Relaxed structures: GaAs0.875Sb0.125/In0.5Al0.25Ga0.25P on GaAs(001)

Each layer is strained to the substrate's lattice, and an alloy is one quasirandom cell.

A superlattice of the two layers (Al5As21Ga29In14P24Sb3), relaxed in r2SCAN:
96
Lattice="7.9917 0 0 0 7.9917 0 0 0 34.3013" pbc="T T T"
Ga 0.067 4.013 0.742
Ga 3.93 4.01 0.748
Ga 4.005 7.972 0.819
Ga 7.985 7.973 0.791
As 2 4.017 2.216
As 1.995 7.966 2.211
As 5.999 7.983 2.241
Sb 5.994 4 2.263
Ga 2.007 1.991 3.606
Ga 5.988 1.902 3.727
Ga 1.998 5.996 3.659
Ga 5.997 6.087 3.75
As 0.029 1.978 5.05
As 3.972 1.978 5.092
As 0.022 6.007 5.11
As 3.978 6.009 5.111
Ga 0.021 0.025 6.489
Ga 3.981 0.002 6.524
Ga 0.005 3.965 6.465
Ga 3.996 3.99 6.503
As 1.982 0.018 7.902
As 6.016 0.019 7.898
As 1.98 3.974 7.903
As 6.018 3.972 7.899
Ga 1.993 1.978 9.335
Ga 1.918 6.008 9.256
Ga 6.092 5.993 9.275
Ga 6.003 1.994 9.356
As 0.017 1.974 10.766
As 3.981 1.969 10.752
As 0.024 6.02 10.766
Sb 3.989 6.003 10.765
Ga 0.083 3.992 12.126
Ga 0.005 0.009 12.244
Ga 3.894 3.887 12.21
Ga 3.995 0.088 12.295
As 1.999 0.029 13.693
As 5.994 0.031 13.691
As 1.969 3.965 13.665
Sb 6.005 3.978 13.652
Ga 1.989 2.006 15.142
Ga 2.012 5.985 15.06
Ga 5.968 6.072 15.141
Ga 6.002 1.933 15.197
As 0.004 1.972 16.55
As 3.972 5.937 16.531
As 0.013 6.018 16.452
As 3.993 2.063 16.576
Ga 4.009 4.019 18.045
In 7.967 4.03 18.097
In 3.986 7.976 18.126
In -0.001 7.954 18.154
P 2.115 4.008 19.443
P 5.865 4.096 19.522
P 2.001 0.003 19.639
P 5.98 7.891 19.672
In 5.952 2.042 21.022
In 2.042 2.065 21.05
Al 5.949 5.95 21.004
In 2.044 5.94 21.06
P 7.872 5.873 22.379
P 7.985 2.112 22.501
P 4.122 5.992 22.51
P 4.005 2.005 22.623
Ga 7.95 4.03 23.843
In 7.95 7.956 23.843
Ga 4.031 4.029 23.857
Al 4.03 7.965 23.861
P 1.994 4.107 25.098
P 5.991 4.006 25.208
P 2.103 7.885 25.206
P 5.88 0.008 25.319
In 2.032 2.038 26.565
Ga 5.957 2.048 26.567
Al 2.033 5.958 26.554
Al 5.963 5.965 26.559
P 7.989 5.981 27.777
P 7.877 2.005 27.904
P 4.004 5.871 27.905
P 4.111 2.115 28.026
Ga 4.041 4.034 29.405
In 7.954 4.035 29.382
In 7.929 7.947 29.351
In 4.051 7.954 29.357
P 2.095 4 30.739
P 1.992 7.991 30.769
P 5.904 4.117 30.881
P 5.993 7.873 30.961
In 2.016 1.995 32.264
In 5.98 2.019 32.313
In 2.02 6 32.275
Al 5.978 5.977 32.351
P 7.925 5.991 33.724
P 0.024 1.995 33.804
P 3.976 1.98 33.835
P 4.068 6.006 33.757
